Relaxed surfaces of Fe2MoO6 (Pbcn)

Miller indices refer to the conventional cell with roughly a = 4.6 Å, b = 16.8 Å, c = 5.0 Å. A slab's termination, or an adsorbate's site, needn't be the most stable one. Unless it was free, the lattice is the bulk crystal's, which may come from another functional.

A (130) slab (24 Fe, 12 Mo and 72 O atoms), relaxed in r2SCAN+U:
108
Lattice="4.9655 0 0 0 21.6059 0 0 0 24.4285" pbc="T T F"
O 0.658 4.819 6.521
O 1.825 15.622 6.521
O 1.67 7.468 6.946
O 0.801 10.767 6.883
O 0.813 18.271 6.946
O 1.682 21.57 6.883
Mo 1.425 5.82 7.643
Fe 1.057 9.162 7.589
Mo 1.058 16.623 7.643
Fe 1.426 19.965 7.589
Fe 1.203 1.459 7.756
Fe 1.28 12.262 7.756
O 4.432 1.424 8.045
O 3.016 12.227 8.045
O 2.954 5.019 8.08
O 4.494 15.822 8.08
O 4.326 8.483 8.195
O 3.123 19.286 8.195
O 2.051 2.328 9.184
O 0.415 5.933 9.167
O 2.035 9.48 9.216
O 0.432 13.131 9.184
O 2.068 16.736 9.167
O 0.447 20.283 9.216
Fe 3.744 1.477 9.734
Fe 3.704 12.28 9.734
Mo 3.663 8.723 9.838
Mo 3.785 19.526 9.838
Fe 3.703 5.058 9.882
Fe 3.745 15.861 9.882
O 2.866 6.982 10.022
O 4.495 10.482 9.995
O 4.582 17.785 10.022
O 2.953 21.285 9.995
O 4.627 3.376 10.07
O 2.821 14.179 10.07
O 0.455 1.07 10.819
O 2.001 4.539 10.804
O 0.252 8.183 10.831
O 2.028 11.873 10.819
O 0.482 15.342 10.804
O 2.231 18.986 10.831
Mo 1.23 2.832 11.016
Mo 1.253 13.635 11.016
Fe 1.232 6.537 11.066
Fe 1.166 10.108 11.099
Fe 1.25 17.34 11.066
Fe 1.317 20.911 11.099
O 2.836 2.074 11.648
O 2.798 9.197 11.63
O 4.612 12.877 11.648
O 4.651 20 11.63
O 4.485 5.628 11.729
O 2.963 16.431 11.729
O 0.481 3.048 12.699
O 2.002 13.851 12.699
O 2.129 6.602 12.779
O 0.315 10.282 12.797
O 0.354 17.405 12.779
O 2.168 21.085 12.797
Fe 3.648 9.371 13.328
Fe 3.8 20.174 13.328
Fe 3.733 2.139 13.36
Mo 3.735 5.844 13.411
Fe 3.715 12.942 13.36
Mo 3.713 16.647 13.411
O 4.714 0.494 13.597
O 2.964 4.137 13.623
O 4.51 7.606 13.61
O 2.734 11.297 13.597
O 4.484 14.94 13.623
O 2.939 18.409 13.61
O 2.1 1.694 14.405
O 0.338 5.301 14.359
O 2.012 8.997 14.433
O 0.382 12.497 14.405
O 2.145 16.103 14.359
O 0.471 19.8 14.433
Fe 1.262 3.619 14.545
Fe 1.221 14.422 14.545
Mo 1.18 10.756 14.589
Mo 1.303 21.559 14.589
Fe 1.221 7.199 14.695
Fe 1.262 18.002 14.695
O 2.914 6.349 15.245
O 4.517 9.999 15.212
O 4.534 17.152 15.245
O 2.931 20.802 15.212
O 4.551 2.743 15.261
O 2.897 13.546 15.261
O 0.641 0.193 16.232
O 1.842 10.996 16.232
O 2.011 3.656 16.348
O 0.472 14.459 16.348
O 0.533 7.253 16.383
O 1.95 18.056 16.383
Fe 3.762 7.218 16.672
Fe 3.686 18.021 16.672
Mo 3.54 2.856 16.785
Fe 3.538 10.317 16.838
Mo 3.908 13.659 16.785
Fe 3.91 21.12 16.838
O 3.295 1.208 17.482
O 3.283 8.713 17.545
O 4.153 12.011 17.482
O 4.165 19.516 17.545
O 4.305 3.856 17.908
O 3.143 14.659 17.908

A (010) slab (8 Fe, 4 Mo and 24 O atoms), relaxed in r2SCAN+U:
36
Lattice="4.5641 0 0 0 4.9655 0 0 0 29.9214" pbc="T T F"
O 3.457 2.766 7.283
O 1.107 4.682 7.283
Fe 2.282 1.241 7.793
Mo 0 3.724 8.384
O 3.501 0.287 8.756
O 1.064 2.196 8.756
O 3.544 2.876 9.954
O 1.02 4.572 9.954
Fe 0 1.241 10.416
Fe 2.282 3.724 11.147
O 3.301 0.4 11.583
O 1.263 2.083 11.583
O 3.319 2.814 12.846
O 1.245 4.634 12.846
Mo 2.282 1.241 13.074
Fe 0 3.724 14.012
O 3.481 0.472 14.28
O 1.083 2.011 14.28
O 3.481 2.955 15.64
O 1.083 4.494 15.64
Fe 0 1.241 15.909
Mo 2.282 3.724 16.846
O 3.319 0.332 17.075
O 1.245 2.151 17.075
O 3.301 2.882 18.337
O 1.263 4.566 18.337
Fe 2.282 1.241 18.774
Fe 0 3.724 19.505
O 3.544 0.394 19.967
O 1.02 2.089 19.967
O 3.501 2.77 21.164
O 1.063 4.679 21.164
Mo 0 1.241 21.536
Fe 2.282 3.724 22.128
O 3.457 0.284 22.638
O 1.107 2.199 22.638

A (131) slab (32 Fe, 16 Mo and 96 O atoms), relaxed in r2SCAN+U:
144
Lattice="6.7444 0 0 2.5214 19.5182 0 0 0 27.5251" pbc="T T F"
O 7.35 11.854 6.592
O 1.374 2.823 7.288
O 5.038 15.608 7.845
O 6.265 7.734 8.149
Mo 7.121 12.214 8.206
O 3.107 0.952 8.338
O 5.294 12.277 8.348
O 7.595 13.974 8.344
O 0.434 0.555 8.563
O 1.534 5.704 8.554
Mo 1.64 1.938 8.688
O 5.342 5.334 8.975
O 6.884 10.309 9.037
O 2.128 11.731 8.964
O 3.382 3.371 9.236
Fe 3.305 5.202 9.236
Mo 6.776 6.417 9.262
Fe 5.477 9.116 9.328
O 2.827 16.521 9.3
O 4.907 17.994 9.343
Fe 3.87 12.095 9.525
Mo 4.821 15.971 9.463
Fe 3.094 18.466 9.516
Fe 8.203 15.244 9.575
Fe 1.856 9.73 9.675
O 3.83 9.975 9.663
Fe 5.119 2.857 9.854
O 7.098 3.044 9.885
O 1.507 7.915 10.023
Fe 6.037 19.453 9.986
O 4.404 14.291 10.135
O 6.608 16.106 10.057
O 5.048 1.081 10.377
O 5.616 7.664 10.502
O 2.222 1.044 10.732
O 3.25 5.794 10.982
O 1.84 14.057 10.979
O 7.256 5.709 11.072
O 6.303 12.429 11.105
O 2.638 18.718 11.286
O 5.073 3.831 11.521
O 1.739 10.32 11.512
O 3.764 11.997 11.452
O 4.623 16.621 11.642
O 6.779 18.573 11.572
Fe 7.086 3.892 11.676
Fe 1.855 7.114 11.761
Fe 5.085 13.617 11.922
O 5.41 9.966 12.03
O 2.303 3.454 12.119
O 3.403 8.396 12.115
Mo 3.579 10.277 12.178
Fe 6.461 16.726 12.184
Mo 5.547 0.392 12.292
O 6.849 1.691 12.347
Fe 6.955 11.227 12.307
O 8.398 16.32 12.275
Fe 5.34 7.769 12.376
Fe 2.115 1.432 12.514
Mo 3.657 4.659 12.605
O 6.466 14.754 12.577
Fe 3.199 17.359 12.566
Mo 8.413 14.328 12.753
O 7.221 7.938 12.882
O 4.138 1.353 12.996
O 5.033 6.025 13.078
O 3.479 14.41 13.097
O 8.1 12.606 13.31
O 2.423 5.854 13.352
O 4.541 19.113 13.366
O 5.388 12.37 13.642
O 8.484 18.948 13.739
O 6.955 4.02 13.77
O 3.306 10.597 13.867
O 4.154 3.854 14.143
O 7.339 10.361 14.199
O 6.273 17.114 14.157
O 5.216 8.557 14.412
O 3.662 16.942 14.43
O 2.036 2.096 14.513
O 8.218 15.029 14.626
Mo 7.026 8.638 14.756
Fe 5.496 5.608 14.942
O 2.23 8.213 14.932
Mo 5.039 18.309 14.904
Fe 4.059 2.017 14.995
Fe 3.355 15.199 15.132
O 6.07 1.759 15.162
Mo 0.627 3.057 15.217
O 7.042 6.647 15.234
Fe 1.74 11.74 15.202
Fe 2.235 6.241 15.325
Mo 5.115 12.69 15.331
O 5.291 14.571 15.393
O 6.392 19.514 15.39
O 3.285 13.001 15.479
Fe 3.61 9.349 15.587
Fe 6.84 15.854 15.748
Fe 8.353 19.075 15.833
O 1.916 4.394 15.937
O 4.073 6.347 15.867
O 6.956 12.647 15.997
O 3.623 19.137 15.988
O 4.931 10.97 16.057
O 6.057 4.249 16.223
O 2.391 10.537 16.405
O 8.183 17.258 16.437
O 6.855 8.91 16.53
O 5.446 17.173 16.526
O 3.952 2.405 16.777
O 3.079 15.303 17.007
O 1.126 2.368 17.132
O 4.292 8.676 17.374
Fe 2.658 3.514 17.523
O 2.088 6.861 17.452
O 7.188 15.052 17.486
O 5.821 0.405 17.624
Fe 1.055 0.593 17.655
O 4.865 12.992 17.845
Fe 6.84 13.236 17.834
Fe 7.238 7.723 17.933
Fe 5.602 4.502 17.993
Mo 3.875 6.997 18.046
Fe 4.826 10.871 17.984
O 3.789 4.974 18.166
O 5.869 6.446 18.209
Fe 3.218 13.851 18.18
Mo 8.663 16.55 18.247
O 2.791 0.078 18.273
Fe 5.39 17.765 18.273
O 6.567 11.236 18.546
O 1.811 12.658 18.471
O 3.353 17.632 18.535
Mo 4.534 1.511 18.822
O 5.74 2.894 18.946
O 7.161 17.263 18.955
O 3.067 2.497 19.171
O 7.845 8.993 19.165
O 3.402 10.69 19.161
Mo 1.575 10.753 19.303
O 2.43 15.232 19.359
O 3.658 7.359 19.665
O 4.8 0.626 20.221
O 8.09 11.112 20.916

A (110) slab (24 Fe, 12 Mo and 72 O atoms), relaxed in r2SCAN+U:
108
Lattice="4.9655 0 0 0 17.3254 0 0 0 27.2963" pbc="T T F"
O 0.122 5.927 7.127
O 2.361 14.59 7.127
O 2.679 6.949 7.35
O 4.769 15.612 7.35
O 0.587 8.657 7.754
O 1.896 17.319 7.754
Mo 1.092 6.98 8.121
Mo 1.391 15.643 8.121
O 4.363 1.528 8.311
O 3.085 10.191 8.311
Fe 3.618 5.654 8.491
Fe 3.831 14.317 8.491
O 2.026 2.84 8.716
O 0.457 11.503 8.716
Fe 1.084 1.067 9.074
O 4.495 4.084 9.109
Fe 1.399 9.73 9.074
O 2.953 12.747 9.109
O 1.911 5.551 9.296
O 0.571 14.214 9.296
Mo 3.571 2.519 9.558
O 4.566 6.858 9.576
Mo 3.878 11.182 9.558
O 2.882 15.521 9.576
O 2.081 8.275 10.082
O 0.402 16.938 10.082
Fe 1.165 4.144 10.376
Fe 1.318 12.807 10.376
O 2.778 0.93 10.466
O 4.671 9.592 10.466
O 0.377 2.254 10.689
O 2.106 10.917 10.689
Fe 3.713 7.821 10.974
Fe 3.735 16.484 10.974
O 2.879 3.576 11.13
O 4.569 12.238 11.13
Fe 1.214 0.879 11.834
O 0.356 5.055 11.781
Fe 1.269 9.542 11.834
O 2.127 13.718 11.781
O 2.776 6.337 12.044
O 4.672 15 12.044
O 0.455 7.717 12.267
O 2.028 16.38 12.267
O 4.433 0.36 12.666
Fe 3.71 4.401 12.693
O 3.015 9.023 12.666
Fe 3.738 13.064 12.693
Mo 1.268 6.288 13.097
Mo 1.215 14.95 13.097
O 2.113 1.712 13.252
O 0.37 10.375 13.252
O 4.547 2.904 13.553
O 2.901 11.566 13.553
O 2.065 4.553 13.738
O 0.418 13.215 13.738
O 4.596 5.744 14.039
O 2.852 14.406 14.039
Mo 3.75 1.168 14.193
Mo 3.698 9.831 14.193
Fe 1.228 3.055 14.597
O 1.951 7.096 14.624
Fe 1.255 11.718 14.597
O 0.531 15.759 14.624
O 4.511 8.402 15.024
O 2.937 17.064 15.024
O 0.292 1.119 15.247
O 2.19 9.781 15.247
O 2.838 2.401 15.51
Fe 3.697 6.577 15.456
O 4.61 11.064 15.51
Fe 3.752 15.24 15.456
O 0.396 3.88 16.161
O 2.087 12.543 16.161
Fe 1.252 8.298 16.317
Fe 1.231 16.96 16.317
O 2.86 5.202 16.602
O 4.588 13.865 16.602
O 0.295 6.527 16.825
O 2.188 15.19 16.825
Fe 3.647 3.312 16.914
Fe 3.801 11.975 16.914
O 2.884 7.844 17.208
O 4.564 16.506 17.208
O 2.083 0.597 17.715
Mo 1.088 4.937 17.731
O 0.4 9.26 17.715
Mo 1.395 13.6 17.731
O 4.393 1.905 17.994
O 3.055 10.567 17.994
O 2.012 3.372 18.181
Fe 3.567 6.389 18.216
O 0.471 12.035 18.181
Fe 3.882 15.052 18.216
O 4.509 4.617 18.575
O 2.939 13.279 18.575
Fe 1.134 1.802 18.799
Fe 1.349 10.465 18.799
O 1.88 5.927 18.979
O 0.602 14.59 18.979
Mo 3.573 0.477 19.17
Mo 3.875 9.14 19.17
O 4.378 7.463 19.537
O 3.07 16.125 19.537
O 0.195 0.51 19.943
O 2.288 9.173 19.943
O 2.603 1.53 20.164
O 4.845 10.192 20.164
